Relaxed structures from a DFT study of an adlayer of atomic Ti on Si-terminated TiSi(210) (axes b < c < a)

They can include metastable forms and reference structures, such as a clean host or a free molecule. Learned potentials proposed many of the starting structures, and made any amorphous part.

A slab (Si32Ti33, net moment 1.5 μB), relaxed in rev-vdW-DF2 with the first 36 atoms held:
65
Lattice="10.9641 0 0 -4.5495 8.8918 0 0 0 25" pbc="T T F"
Si -0.157 1.901 6
Si 4.657 3.206 6
Si -2.432 6.347 6
Si 2.382 7.652 6
Ti 2.087 3.151 6.142
Ti 6.984 4.295 6.142
Ti -0.188 7.597 6.142
Ti 4.709 8.741 6.142
Ti 1.447 0.019 6.636
Ti 6.344 1.162 6.636
Ti -0.828 4.465 6.636
Ti 4.069 5.608 6.636
Si 3.774 1.107 6.778
Si 8.588 2.413 6.778
Si 1.499 5.553 6.778
Si 6.313 6.859 6.778
Si 8.401 0.67 8.426
Si 2.251 1.975 8.426
Si 6.126 5.116 8.426
Si -0.024 6.421 8.426
Ti -0.319 1.92 8.568
Ti 4.578 3.064 8.568
Ti -2.594 6.366 8.568
Ti 2.303 7.51 8.568
Ti 7.73 3.234 9.062
Ti 1.663 4.377 9.062
Ti 5.455 7.68 9.062
Ti -0.612 8.823 9.062
Si 6.182 1.181 9.204
Si -0.907 4.322 9.204
Si 3.907 5.627 9.204
Si -3.182 8.768 9.204
Si -0.155 0.744 10.852
Si 3.72 3.885 10.852
Si -2.43 5.19 10.852
Si 1.445 8.331 10.852
Ti 8.229 0.707 11.015
Ti 2.171 1.817 11.047
Ti 5.96 5.115 11.023
Ti -0.101 6.265 11.055
Ti 5.314 1.991 11.512
Ti -0.75 3.151 11.515
Ti 3.04 6.431 11.518
Ti -3.019 7.581 11.528
Si 7.626 3.126 11.647
Si 1.521 4.341 11.642
Si 5.355 7.567 11.559
Si -0.763 8.782 11.636
Ti -0.272 0.626 13.342
Si 3.834 8.348 13.302
Ti 3.599 3.905 13.365
Ti -2.486 5.071 13.362
Ti 1.288 8.346 13.366
Si 1.309 2.727 13.535
Si 6.192 3.882 13.535
Si -0.983 7.163 13.559
Ti 5.576 6.331 13.69
Ti 2.931 0.811 13.784
Ti 7.904 1.861 13.795
Ti 0.685 5.277 13.796
Si 5.243 1.817 14.201
Si -0.929 3.204 14.197
Si -3.278 7.632 14.248
Si 3.026 6.308 14.29
Ti 5.18 8.199 15.419

A slab (Si32Ti33, net moment 1.8 μB), relaxed in rev-vdW-DF2 with the first 36 atoms held:
65
Lattice="10.9641 0 0 -4.5495 8.8918 0 0 0 25" pbc="T T F"
Si -0.157 1.901 6
Si 4.657 3.206 6
Si -2.432 6.347 6
Si 2.382 7.652 6
Ti 2.087 3.151 6.142
Ti 6.984 4.295 6.142
Ti -0.188 7.597 6.142
Ti 4.709 8.741 6.142
Ti 1.447 0.019 6.636
Ti 6.344 1.162 6.636
Ti -0.828 4.465 6.636
Ti 4.069 5.608 6.636
Si 3.774 1.107 6.778
Si 8.588 2.413 6.778
Si 1.499 5.553 6.778
Si 6.313 6.859 6.778
Si 8.401 0.67 8.426
Si 2.251 1.975 8.426
Si 6.126 5.116 8.426
Si -0.024 6.421 8.426
Ti -0.319 1.92 8.568
Ti 4.578 3.064 8.568
Ti -2.594 6.366 8.568
Ti 2.303 7.51 8.568
Ti 7.73 3.234 9.062
Ti 1.663 4.377 9.062
Ti 5.455 7.68 9.062
Ti -0.612 8.823 9.062
Si 6.182 1.181 9.204
Si -0.907 4.322 9.204
Si 3.907 5.627 9.204
Si -3.182 8.768 9.204
Si -0.155 0.744 10.852
Si 3.72 3.885 10.852
Si -2.43 5.19 10.852
Si 1.445 8.331 10.852
Ti 8.227 0.699 11.034
Ti 2.169 1.822 11.026
Ti 5.956 5.139 11.049
Ti -0.111 6.273 11.046
Ti 5.327 2.001 11.512
Ti -0.743 3.152 11.533
Ti 3.042 6.447 11.506
Ti -3.025 7.585 11.533
Si 7.627 3.139 11.642
Si 1.521 4.371 11.613
Si 5.344 7.569 11.622
Si -0.758 8.797 11.633
Ti -0.255 0.628 13.292
Si 1.309 2.726 13.407
Ti 3.595 3.905 13.36
Ti -2.475 5.066 13.378
Ti 1.316 8.348 13.353
Si 6.183 3.923 13.54
Si -0.96 7.174 13.531
Si 3.877 8.348 13.498
Ti 2.931 0.835 13.789
Ti 7.872 1.896 13.788
Ti 0.662 5.263 13.775
Ti 5.6 6.369 13.789
Si 5.257 1.828 14.195
Si 2.964 6.269 14.192
Si -0.892 3.154 14.277
Si -3.204 7.676 14.289
Ti 0.784 1.186 15.463

A slab (Si32Ti36, net moment 0.9 μB), relaxed in rev-vdW-DF2 with the first 36 atoms held:
68
Lattice="10.9641 0 0 -4.5495 8.8918 0 0 0 25" pbc="T T F"
Si -0.157 1.901 6
Si 4.657 3.206 6
Si -2.432 6.347 6
Si 2.382 7.652 6
Ti 2.087 3.151 6.142
Ti 6.984 4.295 6.142
Ti -0.188 7.597 6.142
Ti 4.709 8.741 6.142
Ti 1.447 0.019 6.636
Ti 6.344 1.162 6.636
Ti -0.828 4.465 6.636
Ti 4.069 5.608 6.636
Si 3.774 1.107 6.778
Si 8.588 2.413 6.778
Si 1.499 5.553 6.778
Si 6.313 6.859 6.778
Si 8.401 0.67 8.426
Si 2.251 1.975 8.426
Si 6.126 5.116 8.426
Si -0.024 6.421 8.426
Ti -0.319 1.92 8.568
Ti 4.578 3.064 8.568
Ti -2.594 6.366 8.568
Ti 2.303 7.51 8.568
Ti 7.73 3.234 9.062
Ti 1.663 4.377 9.062
Ti 5.455 7.68 9.062
Ti -0.612 8.823 9.062
Si 6.182 1.181 9.204
Si -0.907 4.322 9.204
Si 3.907 5.627 9.204
Si -3.182 8.768 9.204
Si -0.155 0.744 10.852
Si 3.72 3.885 10.852
Si -2.43 5.19 10.852
Si 1.445 8.331 10.852
Ti 8.231 0.69 11.006
Ti 2.162 1.825 11.034
Ti 5.961 5.112 11.026
Ti -0.106 6.267 11.052
Ti 5.327 1.996 11.543
Ti 3.056 6.431 11.545
Si 7.63 3.127 11.636
Ti -0.745 3.159 11.552
Si 1.525 4.372 11.637
Ti -3.027 7.584 11.558
Si 5.37 7.553 11.559
Si -0.775 8.801 11.642
Ti -0.274 0.642 13.312
Ti 1.289 8.311 13.305
Si 3.859 8.325 13.315
Si 1.324 2.716 13.427
Ti 3.598 3.912 13.388
Ti -2.497 5.06 13.379
Si 6.184 3.871 13.522
Si -1.002 7.154 13.54
Ti 5.614 6.321 13.683
Ti 2.946 0.804 13.817
Ti 7.88 1.844 13.785
Ti 0.688 5.28 13.813
Si 5.286 1.775 14.324
Si -0.873 3.176 14.303
Si -3.274 7.705 14.344
Si 3.033 6.331 14.382
Ti 2.419 8.795 15.54
Ti 0.787 1.289 15.605
Ti 5.181 8.161 15.579
Ti 9.14 1.603 16.116

A slab (Si32Ti36, net moment 2.2 μB), relaxed in rev-vdW-DF2 with the first 36 atoms held:
68
Lattice="10.9641 0 0 -4.5495 8.8918 0 0 0 25" pbc="T T F"
Si -0.157 1.901 6
Si 4.657 3.206 6
Si -2.432 6.347 6
Si 2.382 7.652 6
Ti 2.087 3.151 6.142
Ti 6.984 4.295 6.142
Ti -0.188 7.597 6.142
Ti 4.709 8.741 6.142
Ti 1.447 0.019 6.636
Ti 6.344 1.162 6.636
Ti -0.828 4.465 6.636
Ti 4.069 5.608 6.636
Si 3.774 1.107 6.778
Si 8.588 2.413 6.778
Si 1.499 5.553 6.778
Si 6.313 6.859 6.778
Si 8.401 0.67 8.426
Si 2.251 1.975 8.426
Si 6.126 5.116 8.426
Si -0.024 6.421 8.426
Ti -0.319 1.92 8.568
Ti 4.578 3.064 8.568
Ti -2.594 6.366 8.568
Ti 2.303 7.51 8.568
Ti 7.73 3.234 9.062
Ti 1.663 4.377 9.062
Ti 5.455 7.68 9.062
Ti -0.612 8.823 9.062
Si 6.182 1.181 9.204
Si -0.907 4.322 9.204
Si 3.907 5.627 9.204
Si -3.182 8.768 9.204
Si -0.155 0.744 10.852
Si 3.72 3.885 10.852
Si -2.43 5.19 10.852
Si 1.445 8.331 10.852
Ti 8.229 0.688 11.041
Ti 2.165 1.825 11.025
Ti 5.965 5.112 11.008
Ti -0.112 6.275 11.063
Ti -0.736 3.163 11.542
Ti 3.036 6.448 11.544
Ti 5.338 1.989 11.557
Si 7.662 3.104 11.641
Si 1.512 4.38 11.615
Ti -3.018 7.585 11.561
Si 5.35 7.564 11.569
Si -0.763 8.805 11.659
Ti -0.302 0.633 13.316
Ti 3.612 3.933 13.286
Si 1.32 2.715 13.429
Si 6.21 3.87 13.392
Ti -2.469 5.068 13.379
Si 3.841 8.344 13.386
Ti 1.301 8.386 13.4
Si -0.968 7.171 13.559
Ti 5.622 6.315 13.681
Ti 2.917 0.836 13.835
Ti 7.879 1.883 13.836
Ti 0.707 5.263 13.804
Si -0.892 3.194 14.3
Si 3.042 6.267 14.403
Si -3.272 7.711 14.362
Si 5.199 1.926 14.452
Ti 4.908 4.637 15.515
Ti 5.283 8.011 15.527
Ti 0.68 1.257 15.574
Ti 2.946 2.948 15.563

A slab (Si32Ti36, net moment 0.9 μB), relaxed in rev-vdW-DF2 with the first 36 atoms held:
68
Lattice="10.9641 0 0 -4.5495 8.8918 0 0 0 25" pbc="T T F"
Si -0.157 1.901 6
Si 4.657 3.206 6
Si -2.432 6.347 6
Si 2.382 7.652 6
Ti 2.087 3.151 6.142
Ti 6.984 4.295 6.142
Ti -0.188 7.597 6.142
Ti 4.709 8.741 6.142
Ti 1.447 0.019 6.636
Ti 6.344 1.162 6.636
Ti -0.828 4.465 6.636
Ti 4.069 5.608 6.636
Si 3.774 1.107 6.778
Si 8.588 2.413 6.778
Si 1.499 5.553 6.778
Si 6.313 6.859 6.778
Si 8.401 0.67 8.426
Si 2.251 1.975 8.426
Si 6.126 5.116 8.426
Si -0.024 6.421 8.426
Ti -0.319 1.92 8.568
Ti 4.578 3.064 8.568
Ti -2.594 6.366 8.568
Ti 2.303 7.51 8.568
Ti 7.73 3.234 9.062
Ti 1.663 4.377 9.062
Ti 5.455 7.68 9.062
Ti -0.612 8.823 9.062
Si 6.182 1.181 9.204
Si -0.907 4.322 9.204
Si 3.907 5.627 9.204
Si -3.182 8.768 9.204
Si -0.155 0.744 10.852
Si 3.72 3.885 10.852
Si -2.43 5.19 10.852
Si 1.445 8.331 10.852
Ti 8.237 0.666 10.994
Ti 2.171 1.82 11.028
Ti -0.11 6.266 11.044
Ti 5.957 5.128 11.057
Ti 5.322 1.999 11.556
Si 7.619 3.144 11.569
Ti -0.751 3.155 11.558
Si 1.517 4.37 11.636
Ti 3.051 6.432 11.555
Si 5.374 7.536 11.611
Ti -3.021 7.581 11.557
Si -0.767 8.797 11.643
Ti -0.193 0.598 13.287
Ti 1.283 8.298 13.313
Si 1.312 2.714 13.394
Ti 3.598 3.913 13.393
Ti -2.466 5.011 13.397
Si 3.888 8.307 13.41
Si 6.18 3.925 13.479
Si -0.995 7.14 13.518
Ti 7.882 1.81 13.601
Ti 2.956 0.819 13.818
Ti 0.625 5.216 13.817
Ti 5.61 6.381 13.817
Si 2.945 6.303 14.327
Si 5.308 1.84 14.369
Si -0.928 3.037 14.43
Si -3.199 7.692 14.395
Ti 6.903 0.091 15.501
Ti 9.467 0.658 15.515
Ti 1.04 1.292 15.547
Ti 7.532 3.004 15.653

A slab (Si32Ti38, net moment 2.9 μB), relaxed in rev-vdW-DF2 with the first 36 atoms held:
70
Lattice="10.9641 0 0 -4.5495 8.8918 0 0 0 25" pbc="T T F"
Si -0.157 1.901 6
Si 4.657 3.206 6
Si -2.432 6.347 6
Si 2.382 7.652 6
Ti 2.087 3.151 6.142
Ti 6.984 4.295 6.142
Ti -0.188 7.597 6.142
Ti 4.709 8.741 6.142
Ti 1.447 0.019 6.636
Ti 6.344 1.162 6.636
Ti -0.828 4.465 6.636
Ti 4.069 5.608 6.636
Si 3.774 1.107 6.778
Si 8.588 2.413 6.778
Si 1.499 5.553 6.778
Si 6.313 6.859 6.778
Si 8.401 0.67 8.426
Si 2.251 1.975 8.426
Si 6.126 5.116 8.426
Si -0.024 6.421 8.426
Ti -0.319 1.92 8.568
Ti 4.578 3.064 8.568
Ti -2.594 6.366 8.568
Ti 2.303 7.51 8.568
Ti 7.73 3.234 9.062
Ti 1.663 4.377 9.062
Ti 5.455 7.68 9.062
Ti -0.612 8.823 9.062
Si 6.182 1.181 9.204
Si -0.907 4.322 9.204
Si 3.907 5.627 9.204
Si -3.182 8.768 9.204
Si -0.155 0.744 10.852
Si 3.72 3.885 10.852
Si -2.43 5.19 10.852
Si 1.445 8.331 10.852
Ti 8.237 0.665 11.006
Ti 2.151 1.839 11.016
Ti 5.955 5.117 11.031
Ti -0.105 6.267 11.046
Ti -3.031 7.591 11.548
Ti 5.311 1.99 11.551
Ti -0.763 3.15 11.576
Si 7.613 3.126 11.581
Si 1.508 4.385 11.648
Ti 3.058 6.428 11.552
Si 5.371 7.549 11.584
Si -0.769 8.795 11.582
Ti -0.256 0.636 13.338
Si 1.262 2.757 13.412
Ti 3.568 3.912 13.394
Si 6.134 3.861 13.429
Ti -2.539 5.041 13.389
Si -1.03 7.115 13.396
Ti 1.262 8.284 13.351
Si 3.867 8.302 13.363
Ti 2.902 0.838 13.693
Ti 7.856 1.825 13.657
Ti 5.627 6.319 13.731
Ti 0.66 5.288 13.847
Si 5.266 1.758 14.401
Si -0.967 3.15 14.388
Si 3.019 6.328 14.398
Si -3.206 7.697 14.39
Ti -0.429 8.476 15.542
Ti 1.082 1.251 15.562
Ti 7.448 3.193 15.639
Ti 5.256 7.998 15.605
Ti 6.99 0.135 15.658
Ti 9.41 1.315 16.174

A slab (Si32Ti38, net moment 0.8 μB), relaxed in rev-vdW-DF2 with the first 36 atoms held:
70
Lattice="10.9641 0 0 -4.5495 8.8918 0 0 0 25" pbc="T T F"
Si -0.157 1.901 6
Si 4.657 3.206 6
Si -2.432 6.347 6
Si 2.382 7.652 6
Ti 2.087 3.151 6.142
Ti 6.984 4.295 6.142
Ti -0.188 7.597 6.142
Ti 4.709 8.741 6.142
Ti 1.447 0.019 6.636
Ti 6.344 1.162 6.636
Ti -0.828 4.465 6.636
Ti 4.069 5.608 6.636
Si 3.774 1.107 6.778
Si 8.588 2.413 6.778
Si 1.499 5.553 6.778
Si 6.313 6.859 6.778
Si 8.401 0.67 8.426
Si 2.251 1.975 8.426
Si 6.126 5.116 8.426
Si -0.024 6.421 8.426
Ti -0.319 1.92 8.568
Ti 4.578 3.064 8.568
Ti -2.594 6.366 8.568
Ti 2.303 7.51 8.568
Ti 7.73 3.234 9.062
Ti 1.663 4.377 9.062
Ti 5.455 7.68 9.062
Ti -0.612 8.823 9.062
Si 6.182 1.181 9.204
Si -0.907 4.322 9.204
Si 3.907 5.627 9.204
Si -3.182 8.768 9.204
Si -0.155 0.744 10.852
Si 3.72 3.885 10.852
Si -2.43 5.19 10.852
Si 1.445 8.331 10.852
Ti 8.241 0.655 10.998
Ti 2.155 1.831 11.043
Ti 5.962 5.119 11.02
Ti -0.121 6.277 11.047
Ti 5.325 1.992 11.534
Si 7.636 3.104 11.567
Ti -0.747 3.152 11.564
Ti 3.067 6.439 11.553
Si 5.392 7.541 11.596
Ti -3.009 7.602 11.562
Si -0.769 8.826 11.646
Si 1.512 4.394 11.653
Ti -0.248 0.65 13.342
Ti -2.542 5.058 13.32
Ti 1.299 8.319 13.339
Si 3.872 8.306 13.339
Si 1.296 2.74 13.424
Ti 3.584 3.915 13.401
Si 6.137 3.874 13.354
Si -1.002 7.162 13.474
Ti 7.907 1.838 13.686
Ti 2.946 0.821 13.831
Ti 5.643 6.314 13.764
Ti 0.673 5.286 13.857
Si 5.313 1.834 14.342
Si -0.956 3.255 14.409
Si 3.04 6.347 14.427
Si -3.232 7.722 14.422
Ti 7.04 0.178 15.621
Ti 0.856 1.412 15.628
Ti 7.435 3.477 15.596
Ti -1.72 5.617 15.617
Ti 5.15 8.188 15.626
Ti 9.287 1.654 16.287

A slab (Si32Ti38, net moment 1.9 μB), relaxed in rev-vdW-DF2 with the first 36 atoms held:
70
Lattice="10.9641 0 0 -4.5495 8.8918 0 0 0 25" pbc="T T F"
Si -0.157 1.901 6
Si 4.657 3.206 6
Si -2.432 6.347 6
Si 2.382 7.652 6
Ti 2.087 3.151 6.142
Ti 6.984 4.295 6.142
Ti -0.188 7.597 6.142
Ti 4.709 8.741 6.142
Ti 1.447 0.019 6.636
Ti 6.344 1.162 6.636
Ti -0.828 4.465 6.636
Ti 4.069 5.608 6.636
Si 3.774 1.107 6.778
Si 8.588 2.413 6.778
Si 1.499 5.553 6.778
Si 6.313 6.859 6.778
Si 8.401 0.67 8.426
Si 2.251 1.975 8.426
Si 6.126 5.116 8.426
Si -0.024 6.421 8.426
Ti -0.319 1.92 8.568
Ti 4.578 3.064 8.568
Ti -2.594 6.366 8.568
Ti 2.303 7.51 8.568
Ti 7.73 3.234 9.062
Ti 1.663 4.377 9.062
Ti 5.455 7.68 9.062
Ti -0.612 8.823 9.062
Si 6.182 1.181 9.204
Si -0.907 4.322 9.204
Si 3.907 5.627 9.204
Si -3.182 8.768 9.204
Si -0.155 0.744 10.852
Si 3.72 3.885 10.852
Si -2.43 5.19 10.852
Si 1.445 8.331 10.852
Ti 8.231 0.669 10.997
Ti 2.155 1.843 11.01
Ti 5.957 5.13 11.061
Ti -0.107 6.265 11.055
Ti 5.32 1.994 11.537
Si 7.613 3.144 11.584
Ti -0.757 3.153 11.587
Ti 3.049 6.439 11.561
Si 5.371 7.54 11.622
Ti -3.025 7.583 11.561
Si -0.762 8.785 11.562
Si 1.503 4.382 11.654
Ti -0.216 0.599 13.33
Ti 3.627 3.987 13.329
Ti 1.226 8.296 13.344
Ti -2.466 5.009 13.412
Si 3.863 8.306 13.398
Si 1.307 2.745 13.459
Si 6.193 3.927 13.501
Si -1.01 7.113 13.454
Ti 2.914 0.865 13.643
Ti 7.839 1.806 13.623
Ti 5.619 6.397 13.841
Ti 0.659 5.234 13.872
Si 5.273 1.788 14.382
Si 2.975 6.309 14.399
Si -3.159 7.683 14.425
Si -0.958 3.03 14.476
Ti 9.358 0.632 15.517
Ti 3.039 2.864 15.48
Ti 6.912 0.006 15.581
Ti 1.082 1.268 15.615
Ti -0.572 8.725 15.595
Ti 7.497 2.952 15.7

A slab (Si32Ti38), relaxed in rev-vdW-DF2 with the first 36 atoms held:
70
Lattice="10.9641 0 0 -4.5495 8.8918 0 0 0 25" pbc="T T F"
Si -0.157 1.901 6
Si 4.657 3.206 6
Si -2.432 6.347 6
Si 2.382 7.652 6
Ti 2.087 3.151 6.142
Ti 6.984 4.295 6.142
Ti -0.188 7.597 6.142
Ti 4.709 8.741 6.142
Ti 1.447 0.019 6.636
Ti 6.344 1.162 6.636
Ti -0.828 4.465 6.636
Ti 4.069 5.608 6.636
Si 3.774 1.107 6.778
Si 8.588 2.413 6.778
Si 1.499 5.553 6.778
Si 6.313 6.859 6.778
Si 8.401 0.67 8.426
Si 2.251 1.975 8.426
Si 6.126 5.116 8.426
Si -0.024 6.421 8.426
Ti -0.319 1.92 8.568
Ti 4.578 3.064 8.568
Ti -2.594 6.366 8.568
Ti 2.303 7.51 8.568
Ti 7.73 3.234 9.062
Ti 1.663 4.377 9.062
Ti 5.455 7.68 9.062
Ti -0.612 8.823 9.062
Si 6.182 1.181 9.204
Si -0.907 4.322 9.204
Si 3.907 5.627 9.204
Si -3.182 8.768 9.204
Si -0.155 0.744 10.852
Si 3.72 3.885 10.852
Si -2.43 5.19 10.852
Si 1.445 8.331 10.852
Ti 8.232 0.666 11.008
Ti 2.178 1.811 11.044
Ti 5.957 5.112 11.008
Ti -0.096 6.257 11.044
Ti -0.761 3.138 11.544
Ti -3.036 7.584 11.544
Ti 5.313 1.98 11.554
Si 7.609 3.127 11.558
Si 1.513 4.34 11.649
Ti 3.038 6.426 11.554
Si 5.334 7.573 11.558
Si -0.761 8.786 11.649
Ti 3.583 3.875 13.341
Ti 1.309 8.321 13.341
Ti -0.188 0.596 13.368
Ti -2.462 5.042 13.368
Si 1.3 2.697 13.518
Si 6.228 3.883 13.509
Si -0.974 7.143 13.518
Si 3.954 8.329 13.509
Ti 7.867 1.815 13.6
Ti 5.593 6.261 13.6
Ti 2.96 0.794 13.831
Ti 0.685 5.24 13.831
Si -0.97 3.174 14.274
Si -3.245 7.62 14.274
Si 5.288 1.845 14.441
Si 3.013 6.291 14.441
Ti 7.028 0 15.619
Ti 4.753 4.446 15.619
Ti 9.367 1.068 15.73
Ti 7.413 3.026 15.747
Ti 7.092 5.514 15.73
Ti 5.138 7.472 15.747

A slab (Si32Ti40), relaxed in rev-vdW-DF2 with the first 36 atoms held:
72
Lattice="10.9641 0 0 -4.5495 8.8918 0 0 0 25" pbc="T T F"
Si -0.157 1.901 6
Si 4.657 3.206 6
Si -2.432 6.347 6
Si 2.382 7.652 6
Ti 2.087 3.151 6.142
Ti 6.984 4.295 6.142
Ti -0.188 7.597 6.142
Ti 4.709 8.741 6.142
Ti 1.447 0.019 6.636
Ti 6.344 1.162 6.636
Ti -0.828 4.465 6.636
Ti 4.069 5.608 6.636
Si 3.774 1.107 6.778
Si 8.588 2.413 6.778
Si 1.499 5.553 6.778
Si 6.313 6.859 6.778
Si 8.401 0.67 8.426
Si 2.251 1.975 8.426
Si 6.126 5.116 8.426
Si -0.024 6.421 8.426
Ti -0.319 1.92 8.568
Ti 4.578 3.064 8.568
Ti -2.594 6.366 8.568
Ti 2.303 7.51 8.568
Ti 7.73 3.234 9.062
Ti 1.663 4.377 9.062
Ti 5.455 7.68 9.062
Ti -0.612 8.823 9.062
Si 6.182 1.181 9.204
Si -0.907 4.322 9.204
Si 3.907 5.627 9.204
Si -3.182 8.768 9.204
Si -0.155 0.744 10.852
Si 3.72 3.885 10.852
Si -2.43 5.19 10.852
Si 1.445 8.331 10.852
Ti 8.242 0.659 11.034
Ti 2.16 1.837 11.004
Ti 5.967 5.13 10.983
Ti -0.106 6.271 10.992
Ti 5.333 1.988 11.526
Ti -0.721 3.15 11.458
Ti 3.061 6.455 11.541
Ti -3.029 7.596 11.496
Si 7.676 3.08 11.601
Si 1.519 4.41 11.642
Si 5.362 7.564 11.619
Si -0.77 8.856 11.627
Si 6.118 3.857 13.221
Si -0.95 7.135 13.23
Si 1.378 2.684 13.295
Ti -0.199 0.635 13.443
Ti 3.592 3.904 13.4
Ti 1.31 8.351 13.394
Ti -2.534 5.077 13.464
Si 3.887 8.375 13.451
Ti 5.576 6.224 13.74
Ti 2.931 0.76 13.906
Ti 7.841 1.955 13.873
Ti 0.636 5.25 13.903
Si -0.879 3.108 14.019
Si -3.227 7.569 14.139
Si 5.255 1.854 14.331
Si 2.99 6.29 14.317
Ti 6.671 3.883 15.608
Ti -1.103 7.187 15.667
Ti 5.233 7.768 15.661
Ti 1.002 2.982 15.751
Ti -1.538 4.387 16.023
Ti 1.079 0.218 16.122
Ti 9.708 1.604 16.053
Ti 7.536 6.257 16.285

A slab (Si32Ti40), relaxed in rev-vdW-DF2 with the first 36 atoms held:
72
Lattice="10.9641 0 0 -4.5495 8.8918 0 0 0 25" pbc="T T F"
Si -0.157 1.901 6
Si 4.657 3.206 6
Si -2.432 6.347 6
Si 2.382 7.652 6
Ti 2.087 3.151 6.142
Ti 6.984 4.295 6.142
Ti -0.188 7.597 6.142
Ti 4.709 8.741 6.142
Ti 1.447 0.019 6.636
Ti 6.344 1.162 6.636
Ti -0.828 4.465 6.636
Ti 4.069 5.608 6.636
Si 3.774 1.107 6.778
Si 8.588 2.413 6.778
Si 1.499 5.553 6.778
Si 6.313 6.859 6.778
Si 8.401 0.67 8.426
Si 2.251 1.975 8.426
Si 6.126 5.116 8.426
Si -0.024 6.421 8.426
Ti -0.319 1.92 8.568
Ti 4.578 3.064 8.568
Ti -2.594 6.366 8.568
Ti 2.303 7.51 8.568
Ti 7.73 3.234 9.062
Ti 1.663 4.377 9.062
Ti 5.455 7.68 9.062
Ti -0.612 8.823 9.062
Si 6.182 1.181 9.204
Si -0.907 4.322 9.204
Si 3.907 5.627 9.204
Si -3.182 8.768 9.204
Si -0.155 0.744 10.852
Si 3.72 3.885 10.852
Si -2.43 5.19 10.852
Si 1.445 8.331 10.852
Ti 8.242 0.657 11.001
Ti 2.142 1.852 11.033
Ti 5.963 5.114 11.02
Ti -0.098 6.262 11.011
Ti 5.337 2.002 11.54
Ti -3.032 7.598 11.493
Si 7.649 3.115 11.578
Ti -0.737 3.153 11.566
Ti 3.059 6.435 11.553
Si 5.373 7.542 11.59
Si -0.777 8.851 11.595
Si 1.517 4.388 11.7
Si -0.991 7.141 13.25
Ti -0.281 0.665 13.332
Ti 1.287 8.325 13.34
Ti 3.6 3.919 13.415
Si 6.167 3.872 13.364
Si 3.863 8.297 13.361
Si 1.345 2.707 13.488
Ti -2.522 5.112 13.462
Ti 7.857 1.819 13.678
Ti 2.993 0.768 13.829
Ti 5.586 6.277 13.763
Ti 0.599 5.285 13.946
Si -3.292 7.708 14.176
Si -0.929 3.125 14.269
Si 5.289 1.844 14.367
Si 2.983 6.333 14.397
Ti 6.958 0.111 15.606
Ti 5.291 8.147 15.625
Ti 1.014 1.016 15.661
Ti 7.303 3.401 15.682
Ti -1.268 7.464 15.705
Ti 7.402 6.109 16.101
Ti 9.228 1.608 16.206
Ti -1.394 4.737 16.214

A slab (Si32Ti40), relaxed in rev-vdW-DF2 with the first 36 atoms held:
72
Lattice="10.9641 0 0 -4.5495 8.8918 0 0 0 25" pbc="T T F"
Si -0.157 1.901 6
Si 4.657 3.206 6
Si -2.432 6.347 6
Si 2.382 7.652 6
Ti 2.087 3.151 6.142
Ti 6.984 4.295 6.142
Ti -0.188 7.597 6.142
Ti 4.709 8.741 6.142
Ti 1.447 0.019 6.636
Ti 6.344 1.162 6.636
Ti -0.828 4.465 6.636
Ti 4.069 5.608 6.636
Si 3.774 1.107 6.778
Si 8.588 2.413 6.778
Si 1.499 5.553 6.778
Si 6.313 6.859 6.778
Si 8.401 0.67 8.426
Si 2.251 1.975 8.426
Si 6.126 5.116 8.426
Si -0.024 6.421 8.426
Ti -0.319 1.92 8.568
Ti 4.578 3.064 8.568
Ti -2.594 6.366 8.568
Ti 2.303 7.51 8.568
Ti 7.73 3.234 9.062
Ti 1.663 4.377 9.062
Ti 5.455 7.68 9.062
Ti -0.612 8.823 9.062
Si 6.182 1.181 9.204
Si -0.907 4.322 9.204
Si 3.907 5.627 9.204
Si -3.182 8.768 9.204
Si -0.155 0.744 10.852
Si 3.72 3.885 10.852
Si -2.43 5.19 10.852
Si 1.445 8.331 10.852
Ti 8.243 0.67 10.997
Ti 2.166 1.828 10.993
Ti 5.969 5.116 10.998
Ti -0.109 6.274 10.993
Ti 5.34 2.002 11.54
Ti -0.731 3.15 11.469
Ti 3.066 6.448 11.54
Ti -3.006 7.596 11.469
Si 7.667 3.089 11.624
Si 1.516 4.416 11.635
Si 5.393 7.535 11.623
Si -0.759 8.863 11.635
Si 1.362 2.683 13.247
Si -0.913 7.128 13.248
Si 6.119 3.921 13.28
Si 3.843 8.368 13.279
Ti 3.584 3.903 13.401
Ti 1.31 8.349 13.401
Ti -0.215 0.616 13.458
Ti -2.49 5.062 13.458
Ti 2.914 0.788 13.909
Ti 7.851 1.907 13.882
Ti 0.64 5.234 13.908
Ti 5.577 6.353 13.882
Si -0.859 3.091 14.049
Si -3.135 7.537 14.049
Si 5.255 1.853 14.323
Si 2.98 6.299 14.324
Ti 4.529 8.173 15.649
Ti 1.122 2.733 15.703
Ti 6.805 3.727 15.652
Ti -1.157 7.179 15.704
Ti -1.455 4.433 16.052
Ti -3.731 8.88 16.052
Ti 9.71 1.671 16.156
Ti 7.436 6.114 16.155
